Relaxed crystal structures

Na2LiSbS4 (I-42m), relaxed in r2SCAN:
{"group": "I-42m", "cell": {"a": 7.308, "c": 6.529}, "sites": [["Na", "4c", 0, 0.5, 0], ["Li", "2b", 0, 0, 0.5], ["Sb", "2a", 0, 0, 0], ["S", "8i", 0.1782, 0.1782, 0.222]]}

Na2LiVS4 (I-42m), relaxed in r2SCAN:
{"group": "I-42m", "cell": {"a": 7.141, "c": 6.374}, "sites": [["Na", "4c", 0, 0.5, 0], ["Li", "2b", 0, 0, 0.5], ["V", "2a", 0, 0, 0], ["S", "8i", 0.1698, 0.1698, 0.205]]}

Na2LiTaS4 (I-42m), relaxed in r2SCAN:
{"group": "I-42m", "cell": {"a": 7.275, "c": 6.51}, "sites": [["Na", "4c", 0, 0.5, 0], ["Li", "2b", 0, 0, 0.5], ["Ta", "2a", 0, 0, 0], ["S", "8i", 0.1749, 0.1749, 0.2151]]}

Na2CuTaS4 (I-42m), relaxed in r2SCAN:
{"group": "I-42m", "cell": {"a": 7.357, "c": 5.974}, "sites": [["Na", "4c", 0, 0.5, 0], ["Cu", "2b", 0, 0, 0.5], ["Ta", "2a", 0, 0, 0], ["S", "8i", 0.1713, 0.1713, 0.2418]]}

SrCuTaS4 (I222), relaxed in r2SCAN:
{"group": "I222", "cell": {"a": 7.859, "b": 7.365, "c": 5.755}, "sites": [["Sr", "2b", 0.5, 0, 0], ["Cu", "2c", 0, 0, 0.5], ["Ta", "2a", 0, 0, 0], ["S", "8k", 0.1657, 0.1693, 0.2443]]}

Na3Ac3Se2S4 (P-3m1), relaxed in r2SCAN:
{"group": "P-3m1", "cell": {"a": 4.409, "c": 20.297}, "sites": [["Ac", "1a", 0, 0, 0], ["Se", "2d", "1/3", "2/3", 0.0869], ["Na", "2d", "1/3", "2/3", 0.8256], ["S", "2c", 0, 0, 0.2589], ["Ac", "2d", "1/3", "2/3", 0.3375], ["S", "2d", "1/3", "2/3", 0.5839], ["Na", "1b", 0, 0, 0.5]]}

Na3SbSeS3 (R3m), relaxed in PBEsol:
{"group": "R3m", "cell": {"a": 9.999, "c": 6.463}, "sites": [["Na", "9b", 0.1759, -0.1759, 0.325], ["Sb", "3a", 0, 0, 0.0213], ["Se", "3a", 0, 0, 0.4091], ["S", "9b", 0.1272, -0.1272, -0.1053]]}
